Relaxed structures: amorphous SiO2/HfO2 with an oxide layer of 75% Ca and 25% Tm

Each slab has the added oxide between SiO2 below and HfO2 above. Learned potentials melted, quenched and relaxed it. DFT then relaxed only its middle, for up to 12 steps.

A slab (Ca6Hf24O105Si24Tm2), relaxed in r2SCAN:
161
Lattice="10.5 0 0 0 10.5 0 0 0 29" pbc="T T F"
O 8.34 2.939 5.276
O 9.342 5.638 5.515
O 2.795 9.296 5.706
O 0.24 7.899 5.84
O 4.373 0.968 5.864
O 0.444 3.66 5.874
Si 9.357 4.074 5.962
O 2.63 5.498 5.981
O 7.881 7.636 6.237
O 5.598 9.187 6.286
O 5.832 3.13 6.404
Si 9.432 7.019 6.383
Si 4.148 9.952 6.412
O 2.979 3.093 6.481
Si 1.805 4.212 6.606
O 5.072 6.774 6.574
Si 1.552 8.604 6.579
Si 4.413 2.364 6.712
Si 7.42 2.819 6.684
Si 6.339 7.835 6.851
Si 3.541 6.37 7.029
O 8.438 3.956 7.36
O 2.469 7.542 7.444
O 0.802 9.751 7.442
O 7.462 1.465 7.617
O 9.897 6.681 7.923
O 3.784 10.035 8.004
O 1.189 4.68 8.063
O 4.423 2.023 8.301
O 3.766 5.393 8.303
O 6.7 7.83 8.428
Si 0.62 0.262 8.682
O 9.77 1.144 8.668
O 1.883 1.278 8.682
Si 3.447 0.871 8.866
Si 0.252 5.694 8.924
Si 8.202 1.289 9.072
O 7.857 10.24 9.508
O 1.376 6.711 9.613
O 4.231 7.646 9.65
Si 5.83 7.585 9.811
Ca 4.062 4.247 10.107
O 0.483 10 10.108
O 9.865 5.262 10.214
O 7.79 2.238 10.298
O 6.127 6.059 10.335
Si 2.789 7.127 10.329
O 3.842 0.53 10.351
O 8.887 7.768 10.536
Si 8.035 9.165 10.711
O 6.502 8.609 10.913
O 2.486 8.515 11.118
O 3.076 5.883 11.345
Si 9.415 6.472 11.343
O 6.156 3.799 11.368
Si 10.453 0.091 11.534
O 0.115 1.662 11.708
Si 6.897 2.366 11.712
Si 6.572 5.353 11.722
Si 4.129 1.085 11.839
O 8.935 10.004 11.816
O 5.757 1.24 11.909
O 8.165 5.563 11.979
O 3.331 2.441 12.072
Ca 9.673 3.626 12.165
O 0.065 6.656 12.416
Si 2.456 9.184 12.562
O 0.984 9.98 12.678
O 3.546 10.388 12.807
O 7.879 2.479 12.942
O 5.676 5.753 12.943
Tm 2.034 5.826 13.274
O 0.981 4.003 13.38
Tm 1.542 2.014 13.496
O 2.384 8.055 13.671
O 8.394 7.958 14.106
Ca 0.021 8.35 14.222
Si 5.174 6.16 14.446
O 3.666 5.656 14.648
O 5.295 7.755 14.614
O 10.364 1.428 14.844
Ca 7.974 1.344 15.001
O 2.599 1.89 15.314
O 6.345 5.667 15.496
Hf 7.244 7.761 15.557
O 6.871 9.868 15.716
O 6.015 2.389 15.782
O 0.856 7.051 15.862
Ca 3.184 7.998 15.871
O 1.344 9.646 16.091
Hf 4.165 1.88 16.463
Hf 0.752 1.108 16.612
O 8.567 4.268 16.893
Ca 0.31 4.989 16.891
Hf 6.613 4.076 17.005
O 8.718 7.657 17.08
Si 6 9.809 17.096
O 4.46 10.418 17.114
O 5.729 8.207 17.203
Hf 0.281 8.466 17.396
O 10.469 2.685 17.542
O 4.408 3.58 17.459
O 9.77 10.343 17.507
O 2.505 1.474 17.917
O 3.52 6.87 17.86
O 6.798 0.093 18.224
O 6.805 5.756 18.336
O 0.383 6.7 18.446
O 7.053 2.893 18.506
O 1.838 8.93 18.723
Hf 8.941 3.206 18.83
O 1.833 4.601 18.783
Hf 5.404 7.067 18.895
Hf 8.552 6.811 19.006
Hf 3.261 10.3 19.128
Hf 3.36 3.405 19.154
Hf 2.224 6.528 19.244
Hf 8.469 10.178 19.166
O 7.08 8.134 19.416
O 9.365 5.001 19.625
O 9.623 8.569 19.586
O 9.377 1.409 19.678
O 4.21 1.551 19.707
O 4.278 5.193 19.695
O 4.379 8.705 19.678
O 3.055 3.296 21.284
O 8.306 3.296 21.274
O 3.056 6.795 21.285
O 8.307 6.796 21.274
O 3.055 10.298 21.285
O 8.306 10.297 21.275
O 0.334 3.293 21.474
O 5.581 3.292 21.479
O 0.334 6.793 21.473
O 5.581 6.791 21.478
O 0.332 10.291 21.476
O 5.581 10.292 21.479
Hf 4.468 1.542 21.771
Hf 9.72 1.542 21.759
Hf 4.468 5.041 21.771
Hf 9.72 5.043 21.759
Hf 4.469 8.541 21.77
Hf 9.72 8.542 21.759
Hf 1.803 3.291 22.867
Hf 7.057 3.291 22.861
Hf 1.802 6.791 22.866
Hf 7.057 6.791 22.86
Hf 1.803 10.291 22.867
Hf 7.057 10.291 22.861
O 3.097 1.545 23.244
O 8.35 1.544 23.231
O 3.097 5.042 23.242
O 8.35 5.044 23.23
O 3.098 8.544 23.241
O 8.349 8.543 23.229
O 0.656 1.542 23.287
O 5.91 1.541 23.292
O 0.656 5.043 23.288
O 5.91 5.042 23.292
O 0.655 8.541 23.289
O 5.91 8.541 23.292

A slab (Ca6Hf24O105Si24Tm2), relaxed in r2SCAN:
161
Lattice="10.5 0 0 0 10.5 0 0 0 28" pbc="T T F"
O 6.88 1.986 5.104
O 9.453 3.037 5.093
O 0.9 5.006 5.197
O 8.8 5.603 5.318
O 7.811 8.13 5.339
O 8.746 0.333 5.477
O 3.539 5.602 5.495
O 6.226 5.941 5.597
Si 8.409 1.913 5.68
Si 9.922 4.499 5.713
O 1.839 7.519 5.708
O 4.389 0.881 5.756
O 4.967 3.49 5.803
Si 7.684 6.596 5.94
Si 5.539 1.998 6.027
Si 2.026 5.938 5.961
O 10.185 8.838 6.026
O 2.057 10.131 6.008
Si 4.941 5.082 6.113
Si 8.664 9.329 6.087
Si 1.22 8.806 6.45
Si 3.386 0.126 6.798
O 8.416 2.32 7.251
O 10.035 4.465 7.342
O 3.985 9.291 7.483
O 5.978 1.661 7.572
O 1.813 5.718 7.562
O 7.998 6.759 7.555
O 8.048 9.364 7.607
O 4.933 5.23 7.717
O 3.024 1.074 8.041
O 1.68 3.224 8.139
O 1.264 8.725 8.072
Si 0.859 4.606 8.256
O 5.887 7.891 8.266
Si 7.259 2.281 8.366
Si 7.469 8.053 8.407
Si 4.512 8.521 8.784
Si 2.79 2.417 8.926
O 4.227 3.138 9.024
O 6.764 3.7 8.989
Si 5.263 4.349 8.997
O 10.478 0.236 9.484
Si 0.918 9.415 9.517
O 7.703 1.29 9.57
O 3.698 7.357 9.588
O 0.365 4.94 9.763
O 9.906 2.546 9.851
O 7.942 7.82 9.923
O 4.841 9.537 10.029
O 5.221 5.351 10.241
Si 9.238 1.058 10.349
O 0.084 8.263 10.295
O 2.249 9.74 10.42
O 2.302 2.485 10.492
Si 10.052 3.89 10.729
Si 4.131 6.435 10.918
Si 9.108 8.497 10.88
Si 3.697 9.983 11.099
O 8.707 10.022 11.058
O 4.121 1.037 11.215
O 8.623 4.375 11.353
O 2.786 5.787 11.502
Ca 7.159 5.991 11.536
Ca 6.435 1.704 11.565
Si 3.385 2.419 11.714
O 8.831 1.705 11.856
O 4.734 3.297 11.864
O 5.133 7.045 12.021
O 0.307 3.732 12.187
O 8.964 7.542 12.15
O 3.818 9.541 12.654
Tm 1.754 5.021 13.083
O 2.75 2.582 13.205
Hf 8.845 3.142 13.215
O 6.854 3.475 13.403
O 5.339 1.143 13.649
Si 9.082 7.089 13.742
O 7.738 6.195 13.851
Hf 5.006 3.188 14.008
O 10.48 6.27 13.96
Si 4.481 10.269 14.011
O 3.83 4.955 14.115
Ca 5.605 6.94 14.277
O 8.336 1.269 14.352
O 5.762 9.271 14.409
O 8.853 8.514 14.544
Hf 7.613 10.023 14.799
O 9.906 3.345 14.871
O 3.382 0.067 15.102
Ca 1.729 1.55 15.17
O 5.012 3.395 16.029
Ca 0.05 5.205 16.138
Hf 3.585 5.069 16.153
O 2.049 3.565 16.279
Tm 8.96 2.045 16.363
O 2.084 6.345 16.39
O 5.019 6.437 16.389
O 7.435 0.124 16.626
O 0.124 0.623 16.597
O 7.441 3.291 17.475
O 10.369 7.034 17.528
O 7.324 7.198 17.567
O 10.267 3.482 17.688
O 3.71 4.645 18.125
Hf 5.37 3.317 18.169
O 3.669 2.102 18.271
Hf 2.009 3.353 18.297
Hf 1.824 7.05 18.257
Hf 5.473 6.953 18.299
O 3.636 7.92 18.295
Hf 0.01 0.055 18.492
Hf 7.314 10.47 18.608
O 8.895 1.339 18.664
Hf 8.868 7.191 18.719
O 8.916 9.254 18.812
Ca 3.586 10.289 18.866
Hf 8.777 3.522 18.97
O 1.242 8.954 19.018
O 1.201 1.592 19.118
O 6.224 1.626 19.117
O 6.017 5.142 19.083
O 1.395 5.237 19.097
O 6.101 8.914 19.094
O 8.704 5.36 19.378
O 4.914 0.002 20.734
O 10.163 -0.001 20.731
O 4.913 3.499 20.735
O 10.162 3.495 20.727
O 4.913 7 20.734
O 10.161 6.998 20.727
O 7.444 0.004 20.929
O 2.193 3.501 20.922
O 7.442 3.502 20.928
O 2.192 6.999 20.927
O 7.442 7.003 20.934
O 2.194 10.498 20.925
Hf 1.079 1.749 21.208
Hf 6.328 1.752 21.218
Hf 1.08 5.248 21.209
Hf 6.33 5.252 21.219
Hf 1.08 8.749 21.21
Hf 6.331 8.753 21.217
Hf 3.666 -0.001 22.317
Hf 8.917 0.001 22.317
Hf 3.664 3.499 22.317
Hf 8.918 3.499 22.315
Hf 3.667 6.998 22.319
Hf 8.92 7 22.318
O 4.964 1.749 22.694
O 2.521 1.752 22.734
O 7.773 1.753 22.742
O 10.216 1.75 22.687
O 2.521 5.249 22.739
O 10.216 5.247 22.684
O 4.965 5.251 22.693
O 7.775 5.25 22.745
O 4.964 8.749 22.69
O 10.216 8.745 22.686
O 2.522 8.75 22.74
O 7.774 8.756 22.744

A slab (Ca6Hf24O105Si24Tm2), relaxed in r2SCAN:
161
Lattice="10.5 0 0 0 10.5 0 0 0 29" pbc="T T F"
O 8.882 0.385 5.115
O 0.942 1.291 5.208
O 3.593 0.827 5.342
O 0.524 9.231 5.337
O 6.196 0.616 5.427
O 0.556 6.672 5.569
Si 10.387 0.167 5.694
O 2.601 3.229 5.85
O 7.774 2.646 5.908
Si 7.65 1.052 5.96
Si 2.325 1.642 5.951
O 9.667 4.363 6.066
O 2.803 8.039 6.074
Si 1.197 8.036 6.19
Si 4.857 0.524 6.325
O 7.023 5.058 6.33
O 5.389 7.23 6.257
Si 0.125 5.529 6.635
Si 8.195 3.984 6.687
O 4.294 5.002 6.661
Si 5.708 5.776 6.918
Si 4.173 8.086 6.934
O 4.696 9.592 7.027
Si 2.924 4.26 7.065
O 10.269 0.291 7.305
O 1.544 5.079 7.295
O 7.701 0.554 7.512
O 2.305 1.253 7.554
O 4.858 1.587 7.583
O 9.619 6.216 7.729
O 0.794 8.129 7.787
O 8.791 8.791 8.209
Si 8.999 10.402 8.215
O 8.339 3.732 8.283
O 3.883 7.493 8.428
Si 3.509 1.893 8.461
O 3.242 3.494 8.47
O 5.988 5.991 8.506
Si 9.894 7.629 8.466
Si 5.152 7.102 9.443
O 9.3 0.376 9.73
O 3.475 1.286 9.918
Si 8.267 3.769 9.906
O 9.923 7.296 10.009
O 5.762 8.5 9.951
O 7.289 2.488 10.283
Ca 1.364 3.179 10.32
O 9.731 3.84 10.553
O 7.476 5.04 10.651
O 5.046 6.169 10.796
Tm 4.265 10 11.078
Si 9.965 0.281 11.214
O 3.144 8.188 11.272
O 0.143 9.33 11.448
O 0.591 1.395 11.459
Si 10.24 7.764 11.523
Si 6.097 5.211 11.587
Si 6.54 2.466 11.736
O 5.504 3.723 11.783
Ca 6.959 8.014 11.856
O 0.968 6.815 11.975
O 5.832 1.114 12.198
O 8.782 0.432 12.338
O 2.34 3.486 12.281
Si 2.463 7.323 12.409
O 8.999 7.415 12.433
O 7.818 2.856 12.745
Ca 9.03 5.09 12.69
O 5.394 9.189 12.733
O 3.059 0.193 12.806
O 6.671 5.932 12.907
O 3.126 5.952 12.962
Tm 1.448 1.81 13.366
Si 8.577 1.594 13.491
Si 2.706 4.49 13.5
O 2.276 8.194 13.788
O 9.952 2.096 14.125
Si 2.641 9.744 14.055
Hf 5.668 10.489 14.116
O 4.034 4.044 14.297
O 1.411 4.247 14.498
O 1.353 0.022 14.613
O 7.532 1.044 14.605
O 9.259 5.496 14.941
O 4.411 1.534 15.02
O 3.875 9.658 15.14
O 6.423 3.328 15.237
O 6.628 9.054 15.167
Si 4.825 3.091 15.313
Ca 7.13 6.505 15.285
Hf 0.083 4.719 16.044
Ca 0.405 0.24 16.51
Hf 7.491 2.209 16.554
Ca 3.502 7.572 16.593
O 5.267 6.138 16.738
O 4.392 3.357 16.849
O 9.407 3.184 16.864
Hf 3.899 0.383 16.983
O 5.989 0.921 17.032
O 2.153 1.694 17.021
O 1.782 5.74 16.967
O 8.552 0.409 17.069
O 7.928 7.675 17.118
Hf 6.842 9.406 17.119
O 2.216 9.435 17.286
O 4.934 9.16 17.491
O 6.985 3.848 17.792
O 9.844 5.658 17.832
Hf 5.197 4.742 17.996
O 10.148 9.123 18.307
Hf 9.044 7.378 18.741
Hf 8.856 4.063 18.77
Hf 2.004 2.237 18.903
Hf 1.645 5.61 18.921
Hf 9.125 0.316 19.016
O 3.496 0.681 19.01
O 3.319 4.084 19.05
O 3.08 7.365 19.014
O 0.606 3.776 19.104
Hf 1.592 8.979 19.089
O 0.636 0.724 19.194
O 8.099 2.099 19.198
O 7.629 9.323 19.187
O 7.768 5.768 19.322
O 0.576 7.218 19.503
O 5.193 5.648 20.136
O 5.232 2.25 20.363
O 5.124 9.193 20.449
O 8.619 7.571 20.843
Hf 4.245 0.473 20.932
O 8.594 3.947 20.857
Hf 4.124 7.454 20.857
O 2.639 9.231 20.907
O 8.559 0.39 20.951
O 2.738 2.25 20.955
Hf 4.174 3.943 20.996
O 2.716 5.679 20.981
Hf 7.1 2.21 21.231
Hf 7.099 5.714 21.23
Hf 7.1 9.211 21.234
O 6.211 3.962 21.849
O 6.21 0.461 21.856
O 0.185 2.201 21.887
O 0.184 5.707 21.89
O 6.209 7.461 21.857
O 0.184 9.205 21.898
Hf 9.622 0.459 22.603
Hf 9.623 3.96 22.59
Hf 9.622 7.46 22.599
O 3.262 0.457 22.776
Hf 1.935 2.206 22.823
O 3.264 3.961 22.775
Hf 1.937 5.708 22.825
O 3.266 7.46 22.787
Hf 1.937 9.205 22.829
O 8.408 2.209 22.95
O 8.406 5.703 22.946
O 8.405 9.205 22.956
O 0.896 0.46 23.672
O 0.897 3.954 23.663
O 0.895 7.454 23.67

A slab (Ca6Hf24O105Si24Tm2), relaxed in r2SCAN:
161
Lattice="10.5 0 0 0 10.5 0 0 0 29" pbc="T T F"
O 8.595 2.858 5.335
O 0.786 3.398 5.511
O 10.207 0.818 5.6
O 5.875 2.416 5.657
O 2.65 5.409 5.674
O 3.262 2.797 5.81
Si 10.053 2.413 5.938
O 3.583 8.041 5.884
O 1.741 9.798 5.876
O 4.184 0.282 6.096
Si 7.246 3.088 6.237
Si 2.167 3.931 6.215
Si 4.482 1.883 6.341
O 9.866 8.601 6.294
O 5.073 6.066 6.448
Si 0.245 10.005 6.41
O 7.181 4.684 6.519
Si 3.532 6.531 6.488
O 7.477 7.368 6.485
Si 3.209 9.513 6.471
Si 6.567 6.095 7.022
Si 8.673 8.107 7.318
O 10.048 2.59 7.548
O 7.49 2.323 7.646
O 2.063 4.099 7.849
O 4.572 2.184 7.93
O 2.935 6.519 8.008
O 0.291 10.341 8
O 3.147 9.309 8.073
O 8.343 9.506 8.113
Si 8.811 2.454 8.568
O 6.499 6.269 8.643
O 8.938 7.068 8.587
Si 2.335 5.307 8.92
Si 9.527 10.202 9.01
O 8.988 1.133 9.463
Si 4.778 1.637 9.501
O 8.823 3.679 9.639
Si 7.648 6.876 9.599
Si 3.519 9.3 9.613
O 4.568 0.045 9.75
O 1 5.566 9.804
O 3.528 5.044 9.992
O 4.372 8.02 10.064
O 9.937 9.237 10.201
O 6.193 1.983 10.309
O 3.509 2.208 10.305
O 2.152 9.233 10.462
O 6.924 7.963 10.576
O 8.186 5.949 10.777
Si 8.669 4.45 11.045
Si 0.705 9.067 11.223
O 1.48 3.426 11.319
Si 1.022 4.991 11.34
Si 5.41 7.838 11.297
Si 3.749 5.329 11.592
Si 2.887 2.735 11.682
Si 6.945 2.193 11.782
O 5.012 6.301 11.819
O 7.399 3.828 11.868
O 10.011 4.799 11.895
O 8.422 1.541 12.11
O 2.234 5.79 12.139
O 0.378 7.759 12.05
O 0.646 10.434 12.078
O 3.923 3.855 12.251
O 5.391 8.848 12.492
O 2.627 1.561 12.774
Ca 8.556 7.505 12.775
O 5.976 2.082 13.038
Ca 4.485 0.154 13.317
Si 1.376 0.565 13.369
Si 9.033 1.654 13.691
O 0.169 1.481 13.952
O 8.905 3.182 14.208
Hf 6.887 4.099 14.17
O 7.813 5.81 14.244
O 2.163 10 14.248
Ca 1.161 7.503 14.252
O 8.156 0.628 14.525
O 9.444 8.02 14.59
O 5.13 4.663 14.688
O 4.837 0.631 15.373
O 0.177 5.694 15.511
O 2.743 7.308 15.828
Hf 6.704 0.778 15.93
Ca 4.236 2.968 15.886
O 6.912 2.957 15.89
Tm 10.414 3.659 15.945
Hf 8.877 6.758 15.951
Ca 4.958 6.495 16.127
O 2.008 2.916 16.182
Ca 3.086 9.542 16.542
O 7.156 9.643 16.702
O 7.062 7.075 16.764
O 10.101 7.699 17.318
O 8.71 4.64 17.369
Tm 1.48 6.587 17.411
O 10.331 1.692 17.547
O 5.324 4.574 17.542
O 4.802 8.315 17.664
O 6.082 1.587 17.775
Hf 6.989 3.475 17.906
O 0.825 4.425 17.867
O 3.14 0.878 18.01
Hf 1.709 2.406 18.093
Hf 6.824 8.49 18.262
O 2.149 8.496 18.442
O 3.089 6.129 18.782
O 8.37 9.933 18.976
Hf 4.657 1.328 19.231
O 3.277 3.105 19.188
Hf 9.84 4.568 19.203
O 8.142 7.332 19.208
Hf 9.832 8.306 19.244
Hf 9.451 1.086 19.287
O 8.403 2.933 19.276
Hf 4.41 4.798 19.34
Hf 3.817 8.004 19.332
O 5.766 3.121 19.749
O 0.243 6.424 19.704
O 5.355 9.929 19.682
O 0.439 2.886 19.802
O 5.442 6.576 19.78
O 0.315 10.139 19.792
O 4.399 1.26 21.409
O 9.65 1.266 21.403
O 4.396 4.764 21.406
O 9.645 4.766 21.404
O 4.398 8.264 21.409
O 9.648 8.258 21.406
O 1.675 1.259 21.605
O 6.927 1.26 21.596
O 1.673 4.761 21.609
O 6.923 4.76 21.597
O 1.675 8.254 21.608
O 6.925 8.261 21.597
Hf 0.561 3.01 21.89
Hf 5.809 3.01 21.887
Hf 0.559 6.507 21.896
Hf 5.809 6.51 21.886
Hf 0.562 10.008 21.89
Hf 5.809 10.011 21.891
Hf 3.146 1.258 22.994
Hf 8.396 1.26 22.986
Hf 3.147 4.758 22.995
Hf 8.393 4.76 22.988
Hf 3.147 8.257 22.996
Hf 8.394 8.259 22.988
O 1.998 3.008 23.421
O 4.44 3.009 23.36
O 7.246 3.01 23.414
O 9.688 3.012 23.359
O 2 6.507 23.427
O 4.443 6.51 23.363
O 7.247 6.511 23.412
O 9.688 6.509 23.368
O 1.998 10.006 23.419
O 4.44 10.012 23.366
O 7.248 10.011 23.414
O 9.688 10.013 23.357

A slab (Ca6Hf24O105Si24Tm2), relaxed in r2SCAN:
161
Lattice="10.5 0 0 0 10.5 0 0 0 29" pbc="T T F"
O 2.804 2.815 5.377
O 8.186 3.61 5.359
O 5.684 2.677 5.525
O 4.209 0.537 5.588
O 9.304 6.249 5.615
O 7.726 0.898 5.743
O 0.268 4.088 5.698
O 0.856 7.983 5.8
Si 4.201 2.12 5.95
Si 7.235 2.443 6.033
Si 9.264 4.665 6.032
O 8.827 8.846 6.042
O 6.186 9.282 6.021
O 3.549 8.567 6.108
Si 1.425 3.113 6.269
Si 9.853 7.605 6.351
Si 4.667 9.713 6.409
Si 7.643 9.903 6.434
O 0.707 1.694 6.663
Si 2.077 8.446 6.784
O 1.689 9.894 7.388
O 4.124 2.274 7.556
O 8.797 4.752 7.587
O 7.365 2.613 7.655
O 1.978 3.761 7.654
Si 0.971 0.713 7.946
O 2.145 7.383 8.016
O 10.065 7.369 7.978
O 4.688 10.034 7.998
O 7.71 10.076 8.045
Si 2.926 2.761 8.523
Si 7.881 3.848 8.573
O 10.11 0.345 8.709
O 1.993 1.491 8.953
O 6.515 4.636 9.008
Si 0.854 7.152 8.981
Si 8.74 10.194 9.27
O 1.022 5.562 9.473
O 6.262 7.256 9.626
Si 4.545 9.97 9.613
O 3.196 3.773 9.771
O 8.802 3.561 9.886
O 8.466 8.715 9.967
O 3.58 8.817 10.039
Si 6.339 5.747 10.168
O 6.065 9.795 10.228
O 4.191 0.9 10.399
Si 1.983 4.68 10.424
O 0.663 7.934 10.366
Si 6.897 8.47 10.514
O 8.551 0.648 10.584
O 7.784 5.686 10.95
O 1.094 3.601 11.243
O 5.194 5.391 11.216
Si 8.486 4.25 11.339
O 2.638 5.704 11.517
Ca 9.363 7.437 11.696
Ca 2.495 8.352 11.741
O 7.374 3.211 11.934
Si 9.254 0.474 12.022
Si 4.028 0.944 12.023
O 7.078 8.151 12.073
O 10.476 1.519 12.273
Si 4.062 5.695 12.348
O 2.708 1.838 12.366
Si 1.253 2.529 12.422
O 9.475 4.761 12.477
O 9.776 9.556 12.557
O 5.411 1.587 12.708
O 3.848 10.018 12.726
Si 6.907 2.097 12.999
O 4.12 7.167 12.97
O 8.042 0.897 13.107
O 4.171 4.574 13.494
Ca 5.459 8.738 13.522
O 1.092 3.135 13.932
O 7.003 2.844 14.44
Ca 8.939 4.222 14.519
Ca 9.746 10.154 14.732
Tm 5.587 4.288 14.933
O 7.124 5.728 15.349
O 8.735 8.351 15.627
O 1.312 9.486 15.554
O 10.153 1.629 15.93
Hf 1.075 2.903 15.877
O 10.475 4.598 16.089
O 5.543 8.265 16.18
O 2.602 1.432 16.32
Hf 7.358 7.34 16.416
Si 1.976 10.444 16.61
O 4.954 3.546 16.766
Ca 10.305 8.38 17.502
O 3.228 9.938 17.62
O 0.988 6.482 17.843
O 0.886 10.48 17.848
O 8.683 6.517 17.858
O 8.595 10.1 17.938
O 0.646 3.091 17.991
O 8.552 3.364 18.004
Hf 4.687 8.503 17.995
Hf 4.326 1.601 18.059
Hf 10.163 4.941 18.061
O 3.847 6.586 18.076
Tm 9.729 1.439 18.174
O 3.091 3.244 18.239
Hf 4.564 4.678 18.424
O 5.613 10.445 18.511
O 6.534 7.987 18.62
O 5.594 2.712 19.102
O 6.328 5.192 19.243
Hf 7.422 10.021 19.434
Hf 2.12 6.669 19.491
Hf 7.415 3.344 19.579
Hf 7.7 6.653 19.648
O 0.985 8.385 19.639
Hf 1.779 3.071 19.715
Hf 1.93 10.115 19.654
O 3.358 1.279 19.85
O 0.905 4.917 19.781
O 8.237 1.407 19.931
O 3.546 8.497 19.945
O 0.715 1.333 19.965
O 3.463 4.924 20.12
O 8.762 4.941 20.09
O 8.569 8.431 20.135
O 2.25 3.161 21.722
O 7.5 3.169 21.726
O 2.255 6.666 21.721
O 7.503 6.665 21.727
O 2.253 10.172 21.726
O 7.504 10.165 21.726
O 4.778 3.164 21.919
O 10.028 3.166 21.922
O 4.781 6.667 21.923
O 10.031 6.664 21.916
O 4.783 10.166 21.917
O 10.03 10.165 21.924
Hf 3.664 1.414 22.21
Hf 8.916 1.415 22.21
Hf 3.667 4.915 22.205
Hf 8.914 4.915 22.21
Hf 3.668 8.417 22.207
Hf 8.917 8.414 22.21
Hf 1.002 3.164 23.309
Hf 6.249 3.164 23.31
Hf 1.003 6.663 23.305
Hf 6.253 6.664 23.313
Hf 1.002 10.165 23.311
Hf 6.252 10.165 23.309
O 2.295 1.417 23.685
O 5.102 1.414 23.736
O 7.544 1.417 23.681
O 10.354 1.416 23.737
O 2.297 4.914 23.675
O 5.104 4.915 23.734
O 7.546 4.917 23.685
O 10.355 4.918 23.735
O 2.297 8.417 23.677
O 5.105 8.419 23.738
O 7.547 8.415 23.683
O 10.356 8.412 23.736

A slab (Ca6Hf24O105Si24Tm2), relaxed in r2SCAN:
161
Lattice="10.5 0 0 0 10.5 0 0 0 29" pbc="T T F"
O 7.322 1.73 5.416
O 6.641 9.567 5.496
O 9.236 10.458 5.525
O 0.609 8.67 5.641
O 7.77 4.581 5.734
O 7.495 7.1 5.682
O 1.306 0.767 5.885
O 10.034 6.24 5.947
Si 7.697 0.242 5.968
O 2.22 6.694 6.141
O 4.83 7.526 6.084
Si 6.352 8.117 6.228
Si 0.179 10.134 6.179
Si 7.357 3.101 6.323
Si 8.454 5.959 6.324
O 3.028 2.708 6.355
O 4.219 4.967 6.444
Si 0.727 7.261 6.442
Si 3.73 6.478 6.708
O 5.844 3.1 6.94
Si 1.938 1.7 7.057
Si 4.263 3.494 7.111
O 8.655 2.882 7.251
O 7.672 0.173 7.603
O 6.643 8.289 7.811
O 0.143 10.117 7.81
O 0.671 2.4 7.857
O 8.443 6.073 7.957
O 0.541 7.594 8.042
O 2.887 0.908 8.143
O 3.634 6.554 8.306
Si 9.725 2.888 8.439
Si 7.491 9.409 8.611
O 3.903 3.24 8.703
Si 0.024 8.908 8.89
O 10.012 4.357 9.073
O 8.872 8.752 9.073
Si 3.784 1.711 9.201
O 5.286 1.129 9.412
Si 8.927 5.463 9.425
O 9.389 1.862 9.611
Si 3.549 7.373 9.733
O 3.339 9.025 9.714
O 6.894 9.773 10.098
O 7.67 4.723 10.274
O 9.513 6.55 10.446
O 0.562 9.04 10.359
O 2.996 1.234 10.531
O 2.374 6.743 10.593
O 4.981 7.187 10.573
Si 5.879 0.391 10.716
Si 3.228 10.12 10.947
Ca 0.414 1.046 10.981
Ca 7.987 7.971 11.209
O 5.228 4.752 11.539
O 4.757 10.1 11.576
O 6.552 1.404 11.747
Si 6.872 4.666 11.675
Hf 0.771 7.168 11.701
Si 5.177 6.361 11.969
O 2.183 10.061 12.104
O 6.892 6.248 12.294
O 0.58 2.596 12.396
O 0.825 5.338 12.553
O 9.575 8.227 12.624
O 7.181 3.553 12.844
Si 6.32 2.168 13.162
Si 1.042 3.861 13.176
O 4.56 6.952 13.286
O 1.714 7.817 13.271
O 2.682 3.936 13.519
O 4.817 2.549 13.623
Tm 2.812 9.528 14.052
Si 9.389 7.874 14.176
O 6.821 1.105 14.32
Ca 2.647 6.178 14.311
O 9.587 6.323 14.45
Si 3.838 3.478 14.584
O 0.436 3.779 14.747
O 7.994 8.492 14.777
O 1.679 0.509 14.934
O 10.431 8.748 15.139
O 4.495 4.839 15.154
Ca 6.368 6.207 15.217
O 4.784 9.851 15.315
Si 5.869 0.507 15.612
O 9.492 1.285 15.635
O 2.976 2.826 15.843
O 2.759 8.246 15.847
Hf 0.96 1.969 15.915
O 7.989 4.789 16.044
Hf 8.909 9.986 16.008
Hf 9.932 5.15 16.052
O 5.376 1.899 16.215
O 1.442 6.067 16.437
Ca 7.751 2.641 16.482
O 7.041 10.477 16.682
Hf 0.961 8.011 16.774
O 10.326 3.476 17.255
O 9.719 6.929 17.284
O 5.071 7.188 17.268
Hf 3.976 8.925 17.361
Ca 3.546 5.329 17.493
O 10.198 9.79 17.46
Hf 3.878 2.192 17.749
O 5.149 3.806 17.68
O 1.752 1.259 17.75
O 4.483 0.232 17.861
O 2.122 8.899 18.259
O 2.516 3.651 18.57
O 7.4 2.187 18.664
O 7.541 8.317 18.875
Tm 6.335 0.279 19.056
Hf 0.646 3.513 19.098
O 7.473 5.599 19.071
Hf 9.071 7.017 19.145
Hf 5.955 7.085 19.147
Hf 0.765 10.404 19.073
Hf 6.343 3.785 19.223
O 4.877 8.777 19.483
O 10.376 1.693 19.63
O 4.941 1.989 19.607
O 10.192 5.261 19.61
O 4.882 5.407 19.661
O 10.158 8.734 19.695
O 0.929 0.06 21.287
O 6.179 0.06 21.276
O 0.928 3.558 21.284
O 6.176 3.563 21.277
O 0.93 7.064 21.282
O 6.178 7.06 21.275
O 3.651 0.064 21.469
O 8.904 0.061 21.477
O 3.647 3.561 21.468
O 8.902 3.562 21.476
O 3.652 7.062 21.476
O 8.9 7.064 21.471
Hf 4.767 1.813 21.756
Hf 10.019 1.812 21.768
Hf 4.765 5.311 21.758
Hf 10.015 5.314 21.762
Hf 4.768 8.813 21.756
Hf 10.019 8.811 21.767
Hf 2.186 0.061 22.868
Hf 7.431 0.06 22.863
Hf 2.181 3.56 22.866
Hf 7.428 3.561 22.863
Hf 2.181 7.061 22.867
Hf 7.428 7.061 22.861
O 0.887 1.812 23.244
O 6.135 1.814 23.23
O 0.883 5.315 23.235
O 6.131 5.312 23.233
O 0.889 8.81 23.242
O 6.135 8.812 23.231
O 3.331 1.811 23.285
O 8.576 1.811 23.289
O 3.325 5.307 23.287
O 8.573 5.314 23.286
O 3.332 8.814 23.286
O 8.577 8.809 23.29
